Relaxed structures from a DFT study of interstitial O near the interface of SiO2 on Si3N4

They can include metastable forms and reference structures, such as a clean host or a free molecule. Learned potentials proposed many of the starting structures, and made any amorphous part.

A periodic cell (H11N81O76Si97), relaxed in r2SCAN:
265
Lattice="11.3 0 0 0 11.3 0 0.0291 0.0511 25.4063" pbc="T T T"
O 6.327 10.129 0.113
Si 6.903 8.612 0.222
N 1.808 6.457 0.259
Si 3.247 9.727 0.284
O 10.539 10.59 0.325
O 9.002 5.928 0.354
N 10.749 7.865 0.407
Si 9.662 2.234 0.666
O 5.01 5.912 0.77
N 4.21 8.352 0.788
N 1.702 9.27 0.834
O 11.119 2.922 0.911
Si 1.185 1.984 1.024
Si 6.15 4.796 1.067
N 3.812 11.131 1.079
Si 3.52 3.792 1.235
N 8.335 3.086 1.264
Si 5.545 10.896 1.266
Si 10.039 6.616 1.388
N 6.303 1.024 1.598
O 2.607 2.497 1.608
N 5.12 3.492 1.683
N 9.294 0.858 1.82
N 6.668 7.945 1.8
Si 1.552 6.097 1.871
Si 10.652 11.114 1.887
N 11.228 5.488 1.955
Si 7.806 1.586 2.059
N 0.714 0.863 2.2
N 2.732 4.921 2.223
Si 5.069 8.39 2.339
N 7.138 5.275 2.417
Si 1.345 9.174 2.531
Si 5.547 2.141 2.704
Si 8.068 3.885 2.771
N 11.024 9.747 2.843
N 5.248 10.023 2.778
Si 7.445 6.92 2.931
N 9.199 7.098 2.889
H 10.31 9.03 2.93
Si 3.799 10.981 2.873
N 1.54 7.51 2.966
N 7.104 2.543 3.389
Si 11.017 4.612 3.424
H 3.713 6.814 3.432
N 2.417 10.151 3.497
N 4.359 1.212 3.619
N 0.914 3.409 3.689
N 9.519 3.849 3.711
Si 2.438 4.188 3.735
N 4.462 7.454 3.652
Si 0.738 1.686 3.803
H 9.758 1.881 4.046
N 10.486 1.29 4.416
Si 9.727 6.726 4.535
N 2.501 5.605 4.619
N 11.24 6.004 4.603
Si 1.458 6.885 4.591
N 6.891 7.372 4.557
N 3.554 3.478 4.83
N 1.992 1.138 4.873
Si 3.57 1.83 5.071
N 8.524 5.559 5.142
Si 5.31 7.201 5.122
Si 1.91 10.712 5.071
H 7.394 2.474 5.206
Si 9.059 3.995 5.431
N 0.342 10.441 5.652
Si 10.291 0.348 5.767
Si 3.441 4.909 5.812
N 9.304 7.809 5.82
Si 7.839 6.85 5.916
N 8.049 2.72 5.958
N 4.961 5.648 5.963
N 2.083 7.688 5.993
N 3.09 10.176 6.232
H 10.923 4.909 6.332
N 8.924 10.729 6.273
N 5.145 8.288 6.509
H 5.527 10.698 6.503
N 10.261 4.18 6.583
N 4.153 1.566 6.705
Si 3.449 8.553 6.714
Si 9.308 9.119 6.856
Si 4.247 11.167 7.022
N 2.445 5.052 7.223
N 10.775 0.904 7.29
Si 5.82 5.28 7.43
N 7.045 6.559 7.398
Si 2.022 6.701 7.433
Si 0.366 10.686 7.356
Si 7.462 2.488 7.556
N 6.06 3.548 7.674
N 7.725 9.175 7.735
Si 7.989 10.91 7.763
N 6.79 0.873 7.948
Si 6.367 8.145 7.851
N 10.757 9.347 7.907
Si 4.66 2.573 8.127
N 1.624 0.188 8.198
Si 10.264 3.778 8.21
N 0.573 6.841 8.216
N 3.208 7.667 8.229
N 0.604 3.177 8.336
Si 0.543 1.506 8.445
N 8.929 2.713 8.502
Si 1.983 4.111 8.581
N 4.179 10.829 8.745
N 4.919 5.565 8.845
N 3.244 3.104 8.929
Si 0.384 8.412 8.953
N 8.886 11.174 9.205
Si 5.647 0.363 9.269
Si 4.299 7.037 9.429
N 10.205 4.942 9.468
N 5.628 8.163 9.468
Si 2.547 10.905 9.497
Si 9.39 1.481 9.614
H 5.279 4.998 9.606
N 5.068 1.852 9.739
H 9.293 5.341 9.653
Si 0.21 6.006 9.707
N 1.569 9.441 9.898
N 11.074 1.277 9.992
N 1.672 5.078 10.02
N 11.01 7.562 10.261
N 6.471 10.637 10.316
Si 3.529 2.291 10.444
N 2.382 0.96 10.71
Si 8.056 11.169 10.697
Si 5.865 9.135 10.877
N 8.414 1.578 10.999
N 3.848 6.544 11.038
Si 2.841 5.101 11.29
Si 0.613 0.83 11.401
N 10.793 8.411 11.404
Si 1.076 9.111 11.543
N 3.592 3.541 11.675
H 8.778 6.716 11.745
N 4.441 9.19 11.932
O 7.014 8.757 12.01
N 0.913 10.627 12.293
N 8.682 10.763 12.274
Si 9.916 7.347 12.408
Si 3.737 7.657 12.357
Si 9.043 1.184 12.518
N 2.004 7.96 12.479
N 10.754 1.571 12.616
O 11.039 6.161 12.68
O 2.195 5.384 12.766
O 5.534 4.841 12.976
N 6.047 11.119 13.035
Si 7.4 9.989 13.061
Si 4.448 3.621 13.23
Si 1.213 6.588 13.199
Si 4.577 10.291 13.317
O 5.349 2.319 13.498
O 3.228 11.177 13.506
O 7.987 1.68 13.68
N 9.575 8.217 13.802
Si 1.685 10.742 13.815
Si 6.434 1.231 13.931
N 4.57 7.107 13.856
Si 5.935 6.022 14.02
H 10.175 9.013 13.976
O 7.354 6.886 14.117
Si 0.079 1.868 14.152
O 1.143 3.074 14.198
O 0.882 0.546 14.65
O 3.541 3.782 14.616
O 1.596 9.428 14.73
O 1.136 6.83 14.793
Si 8.253 8.091 14.833
N 7.492 9.615 14.751
N 4.807 9.633 14.92
O 10.199 2.152 15.196
Si 4.542 8.015 15.34
Si 2.191 3.323 15.423
O 6.123 5.162 15.396
O 6.253 0.69 15.473
Si 1.654 8.1 15.641
Si 6.19 10.357 15.675
O 3.159 7.811 16.136
O 2.385 1.916 16.261
O 8.837 7.976 16.335
O 1.444 4.39 16.447
O 5.717 7.466 16.361
Si 10.162 2.053 16.8
O 10.458 5.936 16.838
Si 6.313 5.991 16.776
O 0.79 8.331 16.965
O 8.684 1.568 17.172
O 0.037 1.086 17.327
O 6.074 10.081 17.274
Si 1.641 0.985 17.414
Si 0.126 4.742 17.374
O 7.803 6.011 17.431
Si 9.222 6.825 17.395
O 10.426 3.485 17.463
O 1.905 10.666 17.548
O 5.399 5.213 17.817
Si 1.175 9.343 18.179
O 4.658 2.831 18.337
Si 7.929 1.837 18.568
O 7.242 3.305 18.591
Si 5.76 3.95 18.749
Si 5.778 10.838 18.679
O 4.316 0.209 18.812
O 6.776 0.773 18.785
O 2.227 1.67 18.763
O 9.647 7.461 18.838
O 11.03 9.748 18.789
O 0.533 5.112 18.882
Si 3.799 1.712 19.136
O 2.075 8.486 19.244
Si 9.951 8.862 19.617
O 9.028 1.539 19.709
O 8.534 9.607 19.797
O 6.002 9.883 19.974
O 5.691 4.608 20.216
O 3.817 6.588 20.204
Si 0.716 5.005 20.482
Si 2.495 7.507 20.484
O 3.951 2.197 20.664
O 1.834 3.857 20.705
O 1.293 6.477 20.907
Si 7.351 9.878 20.883
Si 4.812 5.641 21.093
O 10.605 8.779 21.104
Si 8.957 1.026 21.244
O 10.644 4.569 21.287
O 7.659 0.059 21.519
Si 3.12 3.293 21.506
O 10.241 0.11 21.601
O 2.901 8.481 21.722
O 8.937 2.443 22.034
O 3.947 4.601 22.002
O 5.797 6.562 21.955
O 7.276 8.734 22.027
Si 10.853 10.017 22.149
O 1.138 10.319 22.359
Si 10.042 3.565 22.452
O 2.649 2.448 22.774
Si 6.827 7.405 22.861
Si 2.202 9.248 22.947
O 11.274 2.662 22.961
O 8.107 6.477 23.245
O 10.142 9.52 23.503
Si 1.395 2.908 23.649
O 9.367 4.336 23.71
O 1.447 4.591 23.717
O 1.276 8.181 23.75
O 3.705 6.543 23.963
O 3.252 9.845 24.04
Si 8.347 5.371 24.424
N 6.137 7.77 24.382
Si 2.568 5.481 24.509
H 9.562 1.79 24.704
O 1.503 1.835 24.864
O 6.939 4.763 25.001
O 3.403 4.21 25.094
Si 4.722 7.154 25.108
Si 9.988 9.277 25.084
Si 1.098 7.991 25.338
O 8.473 8.883 25.34

A periodic cell (H11N81O76Si97, charge +1, net moment 1 μB), relaxed in HSE06:
265
Lattice="11.3 0 0 0 11.3 0 0.0291 0.0511 25.4063" pbc="T T T"
O 6.311 10.128 0.147
N 1.797 6.458 0.319
Si 6.88 8.611 0.258
Si 3.222 9.72 0.314
O 10.513 10.579 0.34
O 9.002 5.902 0.374
N 10.728 7.861 0.453
Si 9.643 2.229 0.678
O 4.994 5.913 0.8
N 4.198 8.357 0.821
O 11.087 2.929 0.947
N 1.682 9.259 0.873
Si 1.16 2.008 1.055
Si 6.128 4.792 1.075
N 3.785 11.13 1.102
N 8.298 3.07 1.257
Si 3.493 3.811 1.297
Si 5.514 10.89 1.288
Si 10.018 6.605 1.415
N 6.268 1.018 1.617
O 2.568 2.527 1.669
N 5.097 3.498 1.714
N 9.274 0.862 1.836
N 6.641 7.949 1.844
Si 1.536 6.112 1.932
Si 10.631 11.116 1.893
N 11.216 5.495 1.99
Si 7.778 1.579 2.056
N 0.688 0.87 2.218
N 2.723 4.944 2.302
N 7.117 5.268 2.425
Si 5.044 8.399 2.375
Si 1.313 9.178 2.561
Si 5.525 2.142 2.714
Si 8.04 3.874 2.757
N 5.216 10.035 2.809
N 9.167 7.073 2.923
H 10.285 9.039 2.944
N 10.996 9.757 2.864
Si 3.77 10.996 2.888
Si 7.414 6.902 2.953
N 1.499 7.522 3.034
N 7.086 2.536 3.39
Si 10.99 4.604 3.434
H 3.676 6.83 3.461
N 2.393 10.16 3.512
N 4.324 1.237 3.64
N 0.883 3.408 3.724
N 9.487 3.844 3.693
N 4.427 7.462 3.691
Si 0.712 1.683 3.816
Si 2.395 4.205 3.802
H 9.711 1.79 4.014
N 10.465 1.275 4.436
N 11.198 5.978 4.637
Si 9.685 6.687 4.559
N 6.859 7.321 4.594
N 2.444 5.626 4.693
Si 1.388 6.89 4.653
N 1.96 1.13 4.898
N 3.466 3.493 4.938
Si 3.53 1.836 5.093
Si 1.894 10.705 5.078
H 7.346 2.458 5.18
N 8.507 5.519 5.198
Si 5.272 7.176 5.151
Si 9.031 3.94 5.397
N 0.326 10.409 5.663
Si 10.281 0.317 5.772
N 8.002 2.687 5.936
Si 3.348 4.935 5.903
Si 7.811 6.813 5.947
N 9.283 7.766 5.863
N 4.886 5.644 6.023
N 1.954 7.688 6.104
H 10.995 4.713 6.222
N 3.068 10.151 6.242
N 8.922 10.69 6.282
H 5.529 10.675 6.44
N 10.296 4.031 6.494
N 5.099 8.267 6.534
N 4.142 1.542 6.711
Si 3.399 8.531 6.745
Si 9.295 9.088 6.879
Si 4.26 11.141 6.988
N 10.768 0.869 7.302
N 2.311 5.106 7.319
Si 5.785 5.257 7.45
N 7.007 6.532 7.424
Si 0.373 10.666 7.35
Si 7.434 2.455 7.531
Si 1.919 6.753 7.57
N 6.041 3.527 7.681
N 7.698 9.144 7.731
Si 7.962 10.877 7.743
Si 6.331 8.121 7.85
N 6.77 0.843 7.928
N 10.771 9.338 7.954
Si 4.641 2.55 8.116
Si 10.251 3.678 8.12
N 1.636 0.173 8.182
N 3.176 7.676 8.275
Si 0.544 1.463 8.45
N 0.586 3.131 8.353
N 8.914 2.645 8.46
Si 1.938 4.083 8.638
N 0.58 6.965 8.598
N 4.203 10.818 8.715
N 3.234 3.107 8.934
N 4.884 5.536 8.864
Si 0.409 8.578 9.116
Si 5.648 0.353 9.246
N 8.868 11.122 9.177
N 10.131 4.88 9.34
Si 4.282 7.016 9.437
H 9.213 5.288 9.458
N 5.604 8.138 9.465
Si 2.609 10.951 9.463
Si 9.397 1.417 9.567
H 5.245 4.977 9.627
N 5.05 1.832 9.72
Si 0.117 5.854 9.799
N 1.703 9.499 9.909
N 11.075 1.197 9.983
N 1.581 4.97 10.137
N 6.451 10.619 10.299
Si 3.532 2.282 10.441
N 2.39 0.95 10.704
Si 8.041 11.143 10.663
N 11.093 8.266 10.755
Si 5.838 9.116 10.857
N 8.435 1.538 10.962
N 3.816 6.514 11.039
N 10.664 7.026 10.954
Si 2.849 5.056 11.33
Si 0.632 0.782 11.387
Si 1.221 9.09 11.516
N 3.602 3.501 11.683
O 7.005 8.722 11.949
N 4.427 9.142 11.94
H 8.796 5.661 12.199
N 8.717 10.709 12.21
N 0.918 10.549 12.291
Si 3.741 7.604 12.381
Si 9.084 1.133 12.47
Si 9.868 6.607 12.495
N 1.959 7.876 12.489
N 10.795 1.518 12.597
O 2.323 5.362 12.844
O 5.51 4.808 12.98
Si 7.422 9.944 12.991
N 6.084 11.081 12.991
O 11.155 5.861 13.124
Si 4.466 3.559 13.236
N 9.466 8.004 13.345
H 10.059 8.819 13.258
Si 4.617 10.258 13.311
Si 1.32 6.503 13.37
O 5.402 2.277 13.468
O 3.256 11.131 13.475
O 8.037 1.642 13.618
Si 1.724 10.693 13.817
Si 6.493 1.19 13.886
N 4.557 7.084 13.886
Si 5.908 5.972 14.032
O 7.339 6.798 14.05
Si 0.102 1.811 14.152
O 1.162 3.016 14.225
O 0.908 0.489 14.628
O 3.574 3.684 14.618
Si 8.322 7.999 14.631
O 1.705 9.386 14.733
N 7.588 9.537 14.66
O 1.367 6.814 14.93
N 4.907 9.615 14.893
O 10.212 2.062 15.184
O 6.376 0.637 15.419
Si 2.231 3.242 15.439
O 6.112 5.128 15.407
Si 4.619 8.019 15.362
Si 6.309 10.312 15.636
Si 1.784 8.136 15.743
O 9.078 7.852 16.042
O 2.437 1.834 16.252
O 5.827 7.458 16.319
O 3.289 7.904 16.253
O 1.527 4.316 16.471
Si 10.205 2.018 16.795
O 10.601 5.913 16.82
Si 6.404 5.983 16.756
O 0.862 8.364 17.014
O 8.734 1.554 17.198
O 6.172 10.08 17.238
O 0.094 1.077 17.329
O 7.925 6.035 17.303
Si 9.35 6.828 17.266
Si 1.694 0.969 17.45
O 10.468 3.467 17.403
Si 0.205 4.691 17.381
O 1.957 10.662 17.623
O 5.543 5.249 17.863
Si 1.216 9.354 18.256
O 4.718 2.874 18.377
Si 7.986 1.831 18.594
O 7.312 3.304 18.632
Si 5.832 10.842 18.641
O 9.678 7.534 18.694
O 4.38 0.241 18.751
O 6.829 0.77 18.774
O 2.289 1.7 18.762
Si 5.841 3.968 18.792
O 11.068 9.769 18.84
O 0.567 5.033 18.9
Si 3.861 1.729 19.14
O 2.1 8.478 19.305
Si 9.955 8.864 19.599
O 9.071 1.517 19.738
O 8.528 9.577 19.795
O 6.014 9.883 19.937
O 3.834 6.562 20.239
O 5.748 4.616 20.256
Si 0.735 4.961 20.503
Si 2.511 7.472 20.526
O 3.976 2.168 20.685
O 1.855 3.824 20.743
O 1.3 6.441 20.905
Si 7.343 9.864 20.875
Si 4.834 5.623 21.127
O 10.567 8.734 21.102
Si 8.967 0.997 21.269
O 10.655 4.539 21.295
Si 3.146 3.261 21.533
O 7.657 11.342 21.51
O 10.229 0.06 21.637
O 2.9 8.428 21.78
O 3.979 4.566 22.016
O 5.79 6.553 22.004
O 7.242 8.732 22.028
O 8.954 2.411 22.06
Si 10.83 9.958 22.164
O 1.114 10.254 22.363
Si 10.041 3.552 22.468
O 2.66 2.44 22.81
Si 6.815 7.414 22.89
O 11.28 2.675 23.001
Si 2.183 9.211 22.982
O 8.098 6.497 23.283
O 10.127 9.466 23.526
Si 1.406 2.923 23.673
O 9.337 4.336 23.701
O 1.458 4.601 23.741
O 1.258 8.155 23.797
O 3.687 6.542 24.01
O 3.217 9.832 24.075
Si 8.335 5.37 24.437
N 6.123 7.775 24.414
Si 2.552 5.489 24.56
H 9.566 1.782 24.718
O 1.502 1.871 24.904
O 6.924 4.771 25.017
Si 4.71 7.157 25.14
Si 9.966 9.261 25.11
O 3.37 4.22 25.159
Si 1.077 7.981 25.383
O 8.453 8.877 25.39

A periodic cell (H11N81O76Si97), relaxed in HSE06:
265
Lattice="11.3 0 0 0 11.3 0 0.0291 0.0511 25.4063" pbc="T T T"
O 6.308 10.147 0.139
N 1.793 6.474 0.32
Si 6.877 8.631 0.253
Si 3.22 9.735 0.308
O 10.509 10.598 0.328
O 9.003 5.921 0.363
N 10.723 7.877 0.446
Si 9.638 2.25 0.673
O 4.995 5.93 0.789
N 4.196 8.375 0.815
O 11.085 2.948 0.93
N 1.679 9.276 0.865
Si 1.157 2.027 1.047
Si 6.129 4.809 1.069
N 3.783 11.148 1.089
N 8.297 3.094 1.255
Si 3.489 3.831 1.295
Si 5.512 10.91 1.28
Si 10.013 6.623 1.413
N 6.267 1.04 1.605
O 2.566 2.543 1.656
N 5.095 3.517 1.705
N 9.268 0.88 1.819
N 6.637 7.968 1.836
Si 1.53 6.131 1.936
Si 10.626 11.137 1.885
N 11.21 5.511 1.986
Si 7.775 1.601 2.052
N 0.684 0.889 2.206
N 2.718 4.96 2.298
N 7.116 5.287 2.416
Si 5.041 8.419 2.373
Si 1.31 9.198 2.557
Si 5.521 2.161 2.707
Si 8.038 3.895 2.761
N 10.991 9.776 2.848
N 5.213 10.057 2.799
N 9.16 7.096 2.911
H 10.279 9.061 2.946
Si 3.765 11.019 2.88
Si 7.408 6.922 2.952
N 1.491 7.543 3.033
N 7.081 2.555 3.382
Si 10.985 4.625 3.438
H 3.657 6.864 3.46
N 2.389 10.182 3.498
N 4.319 1.262 3.626
N 0.879 3.426 3.714
N 9.485 3.86 3.695
N 4.421 7.482 3.684
Si 0.708 1.7 3.813
Si 2.39 4.227 3.804
H 9.717 1.848 4.042
N 10.46 1.286 4.422
N 11.189 6 4.628
Si 9.676 6.71 4.553
N 6.846 7.346 4.582
N 2.437 5.651 4.685
Si 1.38 6.914 4.663
N 1.961 1.147 4.882
N 3.456 3.516 4.939
Si 3.527 1.859 5.09
Si 1.893 10.722 5.075
H 7.346 2.481 5.18
N 8.488 5.543 5.17
Si 5.261 7.196 5.151
Si 9.026 3.972 5.407
N 0.324 10.426 5.642
Si 10.277 0.326 5.763
N 9.271 7.786 5.848
N 8.006 2.71 5.93
Si 3.33 4.965 5.911
Si 7.801 6.838 5.938
N 4.877 5.662 6.015
N 1.938 7.709 6.108
H 10.967 4.781 6.248
N 3.074 10.162 6.22
N 8.912 10.703 6.256
H 5.533 10.691 6.414
N 10.276 4.089 6.512
N 5.091 8.286 6.526
N 4.15 1.555 6.69
Si 3.39 8.543 6.75
Si 9.295 9.105 6.876
Si 4.265 11.152 6.971
N 10.76 0.874 7.288
N 2.293 5.138 7.313
Si 0.366 10.665 7.34
Si 5.779 5.273 7.444
N 6.998 6.55 7.409
Si 7.439 2.474 7.53
Si 1.887 6.785 7.596
N 6.043 3.544 7.666
N 7.686 9.162 7.709
Si 7.954 10.894 7.721
Si 6.323 8.138 7.846
N 6.766 0.862 7.91
N 10.753 9.345 7.925
N 1.64 0.188 8.143
Si 4.645 2.564 8.102
Si 10.261 3.705 8.138
N 0.595 3.135 8.317
N 3.18 7.684 8.269
Si 0.547 1.472 8.426
N 8.92 2.659 8.448
Si 1.935 4.101 8.63
N 0.562 6.995 8.621
N 4.204 10.832 8.692
N 3.238 3.121 8.905
N 4.883 5.549 8.859
Si 5.645 0.365 9.232
Si 0.32 8.605 9.174
N 8.861 11.134 9.152
N 10.167 4.868 9.375
Si 4.274 7.027 9.44
Si 2.595 10.954 9.439
Si 9.404 1.424 9.547
H 9.252 5.269 9.531
N 5.598 8.15 9.458
H 5.237 4.983 9.62
N 5.052 1.847 9.704
Si 0.12 5.898 9.865
N 1.698 9.526 9.881
N 11.08 1.198 9.96
N 1.601 4.973 10.114
N 6.448 10.631 10.284
Si 3.527 2.298 10.418
Si 8.043 11.149 10.643
N 2.391 0.966 10.674
N 11.056 8.345 10.78
Si 5.832 9.128 10.849
N 8.438 1.546 10.94
N 3.816 6.525 11.043
N 10.676 6.982 10.978
Si 2.835 5.07 11.319
Si 0.64 0.766 11.364
Si 1.185 9.057 11.476
N 3.607 3.515 11.665
O 6.998 8.736 11.938
N 4.428 9.151 11.937
N 8.713 10.724 12.192
H 8.814 5.606 12.271
N 0.933 10.549 12.265
Si 9.088 1.143 12.447
Si 9.88 6.596 12.449
Si 3.718 7.62 12.382
N 1.958 7.888 12.498
N 10.799 1.518 12.574
O 2.27 5.359 12.818
O 5.51 4.826 12.976
H 9.921 8.869 13.028
Si 7.424 9.955 12.974
N 6.086 11.095 12.978
Si 4.468 3.574 13.211
O 11.099 5.891 13.272
N 9.437 8.017 13.281
Si 4.619 10.27 13.298
Si 1.284 6.514 13.366
O 5.406 2.294 13.456
O 3.264 11.145 13.467
O 8.04 1.66 13.594
Si 1.727 10.692 13.781
Si 6.498 1.206 13.864
N 4.549 7.099 13.892
Si 5.902 5.992 14.028
Si 0.104 1.804 14.126
O 7.324 6.819 14.075
O 1.148 3.022 14.221
O 0.923 0.495 14.607
O 3.57 3.694 14.594
Si 8.347 8.019 14.589
N 7.603 9.559 14.644
O 1.721 9.407 14.733
O 1.446 6.813 14.933
N 4.921 9.633 14.884
O 10.208 2.034 15.162
O 6.389 0.657 15.402
Si 2.232 3.252 15.414
O 6.091 5.144 15.408
Si 4.626 8.04 15.36
Si 6.327 10.33 15.611
Si 1.808 8.151 15.729
O 9.098 7.874 16.011
O 2.45 1.847 16.236
O 5.829 7.482 16.33
O 3.309 7.957 16.277
O 1.537 4.319 16.464
Si 6.414 6.008 16.74
Si 10.21 2.027 16.767
O 10.622 5.941 16.811
O 0.874 8.38 17
O 8.745 1.561 17.195
Si 9.362 6.854 17.23
O 6.196 10.109 17.222
O 0.105 1.108 17.328
O 7.941 6.053 17.277
Si 1.705 0.99 17.431
O 10.455 3.491 17.351
Si 0.208 4.702 17.351
O 1.964 10.685 17.621
O 5.575 5.279 17.873
Si 1.224 9.37 18.236
O 4.739 2.898 18.375
Si 8.002 1.847 18.589
O 7.333 3.322 18.638
Si 5.846 10.863 18.621
O 4.395 0.264 18.736
O 2.304 1.724 18.744
O 9.679 7.556 18.67
O 6.841 0.791 18.782
Si 5.863 3.992 18.788
O 11.078 9.786 18.83
O 0.559 5.019 18.883
Si 3.874 1.751 19.124
O 2.104 8.498 19.298
Si 9.961 8.879 19.578
O 9.086 1.532 19.736
O 8.536 9.598 19.786
O 6.021 9.901 19.92
O 3.834 6.573 20.227
O 5.759 4.629 20.259
Si 0.731 4.968 20.482
Si 2.51 7.484 20.509
O 3.978 2.184 20.675
O 1.851 3.835 20.738
O 1.297 6.45 20.878
Si 7.347 9.88 20.86
Si 4.836 5.637 21.117
O 10.566 8.746 21.087
Si 8.973 1.009 21.263
O 10.653 4.552 21.283
O 7.662 0.055 21.504
Si 3.146 3.275 21.522
O 10.233 0.072 21.636
O 2.896 8.429 21.774
O 3.978 4.581 22.005
O 5.783 6.573 21.999
O 7.24 8.748 22.014
O 8.956 2.422 22.058
Si 10.83 9.964 22.153
O 1.115 10.258 22.354
Si 10.042 3.568 22.459
O 2.661 2.458 22.802
Si 6.811 7.433 22.882
O 11.282 2.695 22.993
Si 2.182 9.214 22.976
O 8.094 6.516 23.274
O 10.129 9.473 23.516
Si 1.408 2.943 23.667
O 9.334 4.357 23.687
O 1.457 4.621 23.736
O 1.255 8.163 23.793
O 3.682 6.561 24.007
O 3.214 9.841 24.067
Si 8.333 5.388 24.429
N 6.119 7.796 24.405
Si 2.549 5.508 24.561
H 9.553 1.812 24.709
O 1.502 1.888 24.895
O 6.923 4.787 25.008
Si 4.709 7.176 25.136
Si 9.964 9.277 25.103
O 3.367 4.239 25.155
Si 1.073 7.997 25.381
O 8.448 8.896 25.376
